Relaxed crystal structures

KOH (Cmc21), relaxed in r2SCAN+rVV10:
{"group": "Cmc2_1", "cell": {"a": 3.889, "b": 10.343, "c": 3.947}, "sites": [["K", "4a", 0, 0.1392, 0], ["O", "4a", 0, 0.3956, 0.0188], ["H", "4a", 0, 0.4673, 0.8584]]}

KOH·4H2O (Cmm2), relaxed in r2SCAN+rVV10:
{"group": "Cmm2", "cell": {"a": 4.854, "b": 14.177, "c": 3.309}, "sites": [["K", "2a", 0, 0, 0], ["O", "2b", 0, 0.5, 0.3034], ["H", "2b", 0, 0.5, 0.5938], ["O", "4e", 0, 0.1606, 0.5078], ["H", "8f", 0.1618, 0.172, 0.6784], ["O", "4e", 0, 0.3337, 0.9703], ["H", "4e", 0, 0.2824, 0.1661], ["H", "4e", 0, 0.3942, 0.135]]}

H2O (P42nm), relaxed in r2SCAN+rVV10:
{"group": "P4_2nm", "cell": {"a": 3.393, "c": 3.169}, "sites": [["O", "2a", 0, 0, 0], ["H", "4c", 0.1622, 0.1622, 0.1878]]}

KOH·5H2O (Cmm2), relaxed in r2SCAN+rVV10:
{"group": "Cmm2", "cell": {"a": 4.826, "b": 33.136, "c": 3.289}, "sites": [["K", "4e", 0, 0.1423, 0], ["O", "2a", 0, 0, 0.9998], ["O", "4e", 0, 0.0723, 0.5105], ["O", "4e", 0, 0.2114, 0.512], ["O", "4e", 0, 0.2855, 0.9761], ["O", "4e", 0, 0.3565, 0.316], ["O", "4e", 0, 0.4276, 0.9766], ["O", "2b", 0, 0.5, 0.4919], ["H", "4e", 0, 0.0234, 0.1813], ["H", "8f", 0.1637, 0.0687, 0.684], ["H", "8f", 0.1627, 0.2163, 0.6837], ["H", "4e", 0, 0.2634, 0.1713], ["H", "4e", 0, 0.3112, 0.1437], ["H", "4e", 0, 0.3559, 0.6081], ["H", "4e", 0, 0.4021, 0.1463], ["H", "4e", 0, 0.45, 0.1696], ["H", "4d", 0.3403, 0, 0.6746]]}

KOH·4H2O (Cmm2), relaxed in r2SCAN:
{"group": "Cmm2", "cell": {"a": 4.935, "b": 14.287, "c": 3.405}, "sites": [["K", "2a", 0, 0, 0], ["O", "2b", 0, 0.5, 0.2628], ["H", "2b", 0, 0.5, 0.545], ["O", "4e", 0, 0.1582, 0.5022], ["H", "8f", 0.1587, 0.1715, 0.6649], ["O", "4e", 0, 0.3339, 0.9503], ["H", "4e", 0, 0.2847, 0.1465], ["H", "4e", 0, 0.3951, 0.1033]]}

KB(OH)4 (I4cm), relaxed in r2SCAN+rVV10:
{"group": "I4cm", "cell": {"a": 6.474, "c": 8.794}, "sites": [["K", "4a", 0, 0, 0], ["B", "4b", 0.5, 0, 0.2594], ["O", "8c", 0.1331, 0.6331, 0.3539], ["O", "8c", 0.1283, 0.6283, 0.6577], ["H", "8c", 0.1169, 0.6169, 0.4639], ["H", "8c", 0.2149, 0.7149, 0.7232]]}

KOH·5H2O (P1), relaxed in r2SCAN+rVV10:
{"group": "P1", "cell": {"a": 7.916, "b": 8.237, "c": 5.728, "alpha": 70.72, "beta": 86.71, "gamma": 121.54}, "sites": [["K", "1a", 0, 0, 0], ["K", "1a", 0.2502, 0.3888, 0.3904], ["O", "1a", 0.3824, 0.1613, 0.2774], ["O", "1a", 0.7699, 0.2504, 0.4038], ["O", "1a", 0.6594, 0.5853, 0.3857], ["O", "1a", -0.0264, 0.5747, 0.9166], ["O", "1a", 0.3744, 0.8571, 0.8244], ["O", "1a", -0.0915, -0.0183, 0.5372], ["O", "1a", 0.4158, 0.2038, 0.7835], ["O", "1a", 0.7811, 0.1732, 0.9146], ["O", "1a", 0.2435, 0.419, 0.8788], ["O", "1a", 0.6047, 0.6857, -0.0669], ["O", "1a", 0.0422, 0.7598, 0.425], ["O", "1a", 0.4776, 0.8141, 0.3745], ["H", "1a", 0.2706, 0.0088, 0.3536], ["H", "1a", 0.4331, 0.2192, -0.0548], ["H", "1a", 0.7549, 0.1978, 0.7461], ["H", "1a", 0.8072, 0.1575, 0.3908], ["H", "1a", 0.5169, 0.3431, 0.6398], ["H", "1a", 0.5598, 0.7578, 0.4162], ["H", "1a", -0.0275, 0.9167, 0.4962], ["H", "1a", 0.7789, 0.8547, 0.6913], ["H", "1a", 0.4045, -0.0032, 0.7946], ["H", "1a", 0.5011, 0.1773, 0.3355], ["H", "1a", 0.9805, 0.6383, 0.7267], ["H", "1a", 0.8457, 0.3094, 0.9209], ["H", "1a", 0.3894, 0.519, 0.8796], ["H", "1a", 0.1819, 0.4962, -0.146], ["H", "1a", 0.6529, 0.6158, 1.2002], ["H", "1a", 0.8401, 0.3747, 0.2378], ["H", "1a", 0.1159, 0.68, -0.0887], ["H", "1a", -0.1972, 0.6346, 0.3948], ["H", "1a", 0.4211, 0.8649, 0.6565], ["H", "1a", 0.5636, 0.9379, 0.2099], ["H", "1a", 0.1298, 0.7239, 0.3675], ["H", "1a", 0.5511, 0.7663, 0.9432]]}

KF·5H2O (P1), no spin, relaxed in r2SCAN+rVV10:
{"group": "P1", "cell": {"a": 7.401, "b": 7.308, "c": 5.662, "alpha": 76.68, "beta": 74.89, "gamma": 114.46}, "sites": [["K", "1a", 0, 0, 0], ["K", "1a", 0.3014, 0.4096, 0.3818], ["O", "1a", 0.4546, 0.1399, 0.1029], ["O", "1a", 0.876, 0.2734, 0.2388], ["O", "1a", 0.7384, 0.5649, 0.5299], ["F", "1a", 0.1647, 0.7032, 0.6527], ["F", "1a", 0.593, 0.8601, 0.8055], ["O", "1a", 0.0114, -0.0181, 0.5095], ["O", "1a", 0.4453, 0.1363, 0.6105], ["O", "1a", 0.9087, 0.3065, 0.7119], ["O", "1a", 0.3207, 0.446, 0.8834], ["O", "1a", 0.7314, 0.5709, 0.0377], ["O", "1a", 0.1669, 0.7293, 0.1317], ["O", "1a", 0.5692, 0.8354, 0.2981], ["H", "1a", 0.3524, -0.0036, 0.1137], ["H", "1a", 0.4189, 0.242, 0.0121], ["H", "1a", 0.8738, 0.2735, 0.4129], ["H", "1a", 0.7575, 0.1294, 0.2781], ["H", "1a", 0.6417, 0.4151, 0.5526], ["H", "1a", 0.674, 0.6481, 0.4679], ["H", "1a", 0.0451, 0.8663, 0.5634], ["H", "1a", 0.8566, 0.9232, 0.6138], ["H", "1a", 0.4864, 0.0328, 0.6895], ["H", "1a", 0.4377, 0.1144, 0.4485], ["H", "1a", 0.9873, 0.4591, 0.7004], ["H", "1a", 0.76, 0.2413, 0.8377], ["H", "1a", 0.4222, 0.6021, 0.8384], ["H", "1a", 0.1776, 0.429, -0.044], ["H", "1a", 0.7352, 0.5721, 0.8638], ["H", "1a", 0.7785, 0.4691, 0.0976], ["H", "1a", 0.1566, 0.7138, -0.0335], ["H", "1a", 0.0197, 0.6543, 0.2673], ["H", "1a", 0.4272, 0.8008, 0.4225], ["H", "1a", 0.5603, 0.8451, 0.1242]]}
